Relaxed surfaces of Sc2SeBi (P-6m2)

Miller indices refer to the conventional cell with roughly a = 4.0 Å, c = 6.8 Å. A slab's termination, or an adsorbate's site, needn't be the most stable one. Unless it was free, the lattice is the bulk crystal's, which may come from another functional.

A (10-10) slab (4 Bi, 8 Sc and 4 Se atoms), relaxed in r2SCAN+rVV10 with the first 6 atoms held:
16
Lattice="4.0267 0 0 0 6.7955 0 0 0 27.6866" pbc="T T F"
Sc 0 1.609 12.1
Sc 0 5.186 12.1
Se 2.013 0 13.262
Bi 0 3.398 14.425
Sc 2.013 1.609 15.587
Sc 2.013 5.186 15.587
Bi 0 3.398 7.183
Sc 2.013 1.766 8.616
Sc 2.013 5.029 8.616
Se 0 0 9.681
Bi 2.013 3.398 10.979
Se 0 0 16.667
Bi 2.013 3.398 18.004
Sc 0 1.499 18.917
Sc 0 5.296 18.917
Se 2.013 0 20.014

A (10-11) slab (10 Bi, 20 Sc and 10 Se atoms), relaxed in r2SCAN+rVV10 with the first 22 atoms held:
40
Lattice="7.8989 0 0 -2.0528 7.7875 0 0 0 30.4129" pbc="T T F"
Bi -0.156 2.041 11.804
Bi -1.182 5.935 11.804
Sc 5.178 3.447 12.022
Sc 4.151 7.341 12.022
Se 3.793 1 12.321
Se 2.767 4.894 12.321
Sc 1.383 0.364 13.655
Sc 0.356 4.258 13.655
Bi 5.69 3.582 14.907
Bi 4.664 7.476 14.907
Sc 4.151 1.094 15.125
Sc 3.125 4.988 15.125
Se 1.741 2.541 15.424
Se 0.714 6.435 15.424
Sc 7.229 1.906 16.758
Sc 6.202 5.799 16.758
Bi 4.664 1.229 18.01
Bi 3.637 5.123 18.01
Sc 2.099 2.635 18.227
Sc 1.072 6.529 18.227
Se 0.714 0.188 18.527
Se -0.312 4.082 18.527
Sc 4.429 1.147 7.916
Bi 1.81 0.459 8.406
Bi 0.9 4.429 8.368
Sc 7.261 2 9.033
Sc 6.235 5.71 9.02
Se 4.836 3.332 9.278
Se 3.85 7.283 9.279
Sc 2.359 2.769 10.409
Sc 1.386 6.554 10.425
Sc 5.227 3.415 19.85
Sc 4.125 7.376 19.862
Sc 1.02 0.336 21.137
Sc 0.128 4.117 21.148
Bi 2.696 2.627 21.319
Bi 1.516 6.783 21.332
Se 6.697 1.779 21.483
Se 5.692 5.649 21.511
Sc 3.353 5.055 22.403

A (20-21) slab (14 Bi, 28 Sc and 14 Se atoms), relaxed in r2SCAN+rVV10 with the first 18 atoms held:
56
Lattice="8.0535 0 0 2.0134 14.0313 0 0 0 26.7224" pbc="T T F"
Sc 2.013 7.274 11.628
Sc 6.04 7.274 11.628
Se 4.027 5.427 12.354
Se 8.053 5.427 12.354
Sc 2.013 10.739 12.517
Sc 6.04 10.739 12.517
Bi 2.013 1.847 12.635
Bi 6.04 1.847 12.635
Sc 2.013 13.857 13.317
Sc 6.04 13.857 13.317
Se 4.027 12.009 14.043
Se 8.053 12.009 14.043
Sc 4.027 3.29 14.206
Sc 8.053 3.29 14.206
Bi 2.013 8.429 14.324
Bi 6.04 8.429 14.324
Sc 4.027 6.408 15.006
Sc 8.053 6.408 15.006
Bi 2.025 10.221 7.314
Bi 6.028 10.229 7.319
Sc 8.051 5.128 7.929
Sc 4.028 8.276 8.292
Sc 8.052 8.322 8.355
Bi 4.026 2.691 8.941
Bi 8.052 2.596 8.993
Se 1.99 6.398 9.008
Se 6.061 6.399 9.009
Sc 4.02 11.459 9.114
Sc 8.06 11.452 9.12
Sc 2.093 0.751 10.03
Sc 5.957 0.751 10.032
Se 6.037 12.847 10.623
Se 2.015 12.883 10.592
Sc 2.081 4.114 10.708
Sc 5.972 4.115 10.714
Bi 4.027 9.284 10.985
Bi 8.053 9.305 11.033
Se 2.014 4.573 15.64
Se 6.04 4.597 15.642
Sc 3.987 9.892 15.869
Sc 8.093 9.886 15.87
Bi 4.036 0.936 16.124
Bi 8.045 0.995 16.091
Sc 3.957 12.947 16.524
Sc 8.124 12.935 16.523
Se 2.015 11.237 17.266
Se 6.039 11.258 17.294
Sc 2.026 2.566 17.469
Sc 6.028 2.613 17.466
Bi 3.874 7.614 17.886
Bi 8.204 7.617 17.885
Sc 2.008 5.458 18.179
Sc 6.042 5.563 18.172
Sc 6.037 9.088 18.679
Se 4.037 3.786 18.88
Se 8.041 3.773 18.877

A (10-12) slab (6 Bi, 12 Sc and 6 Se atoms), relaxed in r2SCAN+rVV10 with the first 8 atoms held:
24
Lattice="4.0267 0 0 0 9.7377 0 0 0 27.8792" pbc="T T F"
Se 2.013 3.91 12.317
Sc 0 5.865 12.659
Sc 2.013 1.122 12.787
Bi 2.013 7.946 13.128
Se 0 1.412 14.751
Sc 2.013 3.368 15.092
Sc 0 8.362 15.221
Bi 0 5.448 15.562
Se 2.013 8.796 7.544
Sc 0 0.922 7.897
Bi 2.013 3.231 7.871
Sc 2.013 6.102 8.194
Se 0 6.433 9.939
Sc 0 3.653 10.19
Sc 2.013 8.389 10.261
Bi 0 0.762 10.712
Se 2.013 8.658 17.165
Sc 0 0.821 17.592
Sc 2.013 5.896 17.663
Bi 2.013 2.938 17.978
Se 0 6.208 19.641
Sc 2.013 8.258 19.842
Sc 0 3.407 19.906
Bi 0 0.539 20.65
